Relaxed surfaces of HMnC2Ti2 (P4/nmm)

Miller indices refer to the conventional cell with roughly a = 3.0 Å, c = 12.2 Å. A slab's termination, or an adsorbate's site, needn't be the most stable one. Unless it was free, the lattice is the bulk crystal's, which may come from another functional.

A (111) slab (20 C, 10 H, 10 Mn and 20 Ti atoms, net moment 37.3 μB), relaxed in r2SCAN:
60
Lattice="4.3384 0 0 2.1692 12.7007 0 0 0 25.0553" pbc="T T F"
Mn 4.338 0.9 7.535
C 4.338 2.862 7.657
Ti 2.169 2.935 7.826
H 3.265 12.23 8.012
H 5.411 12.23 8.012
C 2.169 4.942 8.074
Ti 4.338 4.945 8.179
C 4.338 7.072 8.439
Ti 2.169 7.026 8.547
C 2.169 9.166 8.789
Ti 4.338 9.038 8.894
Mn 2.169 11.157 9.03
Mn 2.169 0.349 9.267
C 2.169 2.38 9.817
Ti 4.338 2.512 9.883
Ti 2.169 4.567 10.249
C 4.338 4.552 10.211
H 3.271 11.97 10.287
H 5.405 11.97 10.287
C 2.169 6.695 10.588
Ti 4.338 6.662 10.622
C 4.338 8.85 10.945
Ti 2.169 8.735 10.964
Mn 4.338 10.874 11.248
Mn 4.338 0.009 11.567
C 4.338 2.002 11.954
Ti 2.169 2.115 11.974
C 2.169 4.158 12.339
Ti 4.338 4.188 12.346
H 3.266 11.589 12.528
H 5.411 11.589 12.528
Ti 2.169 6.29 12.709
C 4.338 6.32 12.716
Ti 4.338 8.363 13.081
C 2.169 8.476 13.101
Mn 2.169 10.468 13.488
Mn 4.338 12.305 13.807
C 2.169 1.628 14.11
Ti 4.338 1.743 14.092
Ti 2.169 3.816 14.433
C 4.338 3.783 14.468
C 2.169 5.925 14.844
Ti 4.338 5.911 14.806
H 3.271 11.208 14.768
H 5.405 11.208 14.768
Ti 2.169 7.966 15.173
C 4.338 8.098 15.239
Mn 4.338 10.128 15.788
Mn 2.169 12.022 16.026
Ti 2.169 1.44 16.161
C 4.338 1.312 16.266
Ti 4.338 3.452 16.508
C 2.169 3.406 16.617
Ti 2.169 5.533 16.876
C 4.338 5.536 16.981
H 3.265 10.948 17.043
H 5.411 10.948 17.043
Ti 4.338 7.543 17.23
C 2.169 7.616 17.398
Mn 2.169 9.578 17.52

A (110) slab (20 C, 10 H, 10 Mn and 20 Ti atoms, net moment 38.2 μB), relaxed in r2SCAN:
60
Lattice="4.3384 0 0 0 12.5141 0 0 0 25.5459" pbc="T T F"
H 1.085 0 7.24
Mn 2.063 1.035 8.348
Mn 0.106 11.479 8.348
C 2.156 3.042 8.404
C 4.334 5.175 8.425
C 2.173 7.339 8.425
C 0.013 9.472 8.404
Ti 4.322 3.16 8.534
Ti 2.163 5.199 8.536
Ti 0.007 7.315 8.536
Ti 2.186 9.354 8.534
H 3.254 0 9.3
H 1.085 0 9.491
Mn 4.315 0.945 10.537
Mn 2.192 11.569 10.537
C 4.328 2.989 10.587
Ti 2.16 3.098 10.623
C 2.166 5.169 10.606
Ti 4.335 5.197 10.645
C 0.004 7.345 10.606
Ti 2.173 7.318 10.645
Ti 0.009 9.416 10.623
C 2.18 9.525 10.587
H 1.085 0 11.664
H 3.254 0 11.655
Mn 2.17 0.948 12.773
C 2.158 2.974 12.773
Ti 4.331 3.091 12.773
Ti 2.166 5.188 12.773
C 4.336 5.161 12.773
Ti 0.003 7.326 12.773
C 2.172 7.353 12.773
Ti 2.177 9.423 12.773
C 0.011 9.54 12.773
Mn 4.338 11.566 12.773
H 1.085 0 13.882
H 3.254 0 13.891
Ti 2.16 3.098 14.922
C 2.166 5.169 14.94
Ti 4.335 5.197 14.901
C 0.004 7.345 14.94
Ti 2.173 7.318 14.901
Ti 0.009 9.416 14.922
Mn 4.315 0.945 15.009
C 4.328 2.989 14.959
C 2.18 9.525 14.959
Mn 2.192 11.569 15.009
H 1.085 0 16.055
H 3.254 0 16.246
Ti 4.322 3.16 17.012
Ti 2.163 5.199 17.009
Ti 0.007 7.315 17.009
Ti 2.186 9.354 17.012
C 2.156 3.042 17.142
C 4.334 5.175 17.121
C 2.173 7.339 17.121
C 0.013 9.472 17.142
Mn 2.063 1.035 17.198
Mn 0.106 11.479 17.198
H 1.085 0 18.306

A (112) slab (24 C, 12 H, 12 Mn and 24 Ti atoms, net moment 46.3 μB), relaxed in r2SCAN:
72
Lattice="4.3384 0 0 0 13.2448 0 0 0 27.0891" pbc="T T F"
H 2.131 0.401 6.956
Mn 0.012 0.68 6.964
C 4.337 2.608 7.345
Ti 2.169 2.65 7.537
C 2.169 4.595 8.085
Ti 4.337 4.585 8.196
C 4.338 6.629 8.799
Mn 2.168 13.132 8.797
Ti 2.168 6.569 8.9
H 1.089 11.717 9.143
H 3.246 11.718 9.142
C 2.168 1.835 9.402
Ti 4.337 1.916 9.502
C 2.169 8.636 9.477
Ti 4.338 8.496 9.57
Mn 2.168 10.55 10.037
C 4.338 3.872 10.145
Ti 2.168 3.877 10.194
Mn 4.338 12.374 10.487
C 2.169 5.913 10.863
Ti 4.338 5.873 10.894
C 4.338 1.018 11.416
H 1.066 11.162 11.385
H 3.272 11.161 11.384
Ti 2.169 1.158 11.475
Ti 2.169 7.855 11.568
C 0 7.972 11.561
Ti 0 3.142 12.189
C 2.169 3.116 12.167
Mn 0 9.92 12.158
Mn 2.169 11.654 12.775
C 0 5.186 12.899
Ti 2.169 5.153 12.901
C 2.169 0.308 13.464
Ti 0 0.421 13.486
H 1.067 10.403 13.544
H 3.272 10.403 13.545
Ti 0 7.139 13.603
C 2.169 7.253 13.625
C 0 2.375 14.19
Ti 2.169 2.408 14.188
Mn 2.169 9.152 14.314
Ti 0 4.419 14.9
C 2.17 4.444 14.923
Mn 0 10.885 14.931
C 0 12.833 15.528
Ti 2.17 12.951 15.521
Ti 2.17 6.403 15.614
C 0.001 6.542 15.673
H 1.067 9.644 15.705
H 3.272 9.643 15.704
C 2.17 1.647 16.226
Ti 0.001 1.688 16.195
Mn 0.001 8.431 16.602
C 0.001 3.688 16.944
Ti 2.17 3.684 16.895
Mn 2.17 10.255 17.052
Ti 0.001 12.309 17.519
Ti 0.001 5.645 17.587
C 2.17 12.169 17.612
C 2.17 5.726 17.687
H 1.092 9.087 17.947
H 3.249 9.088 17.946
Ti 2.17 0.992 18.189
C 0.001 0.932 18.29
Mn 2.171 7.673 18.292
Ti 0.001 2.976 18.894
C 2.17 2.966 19.004
Ti 2.169 4.91 19.552
C 0.002 4.953 19.744
Mn 4.327 6.881 20.125
H 2.208 7.16 20.133
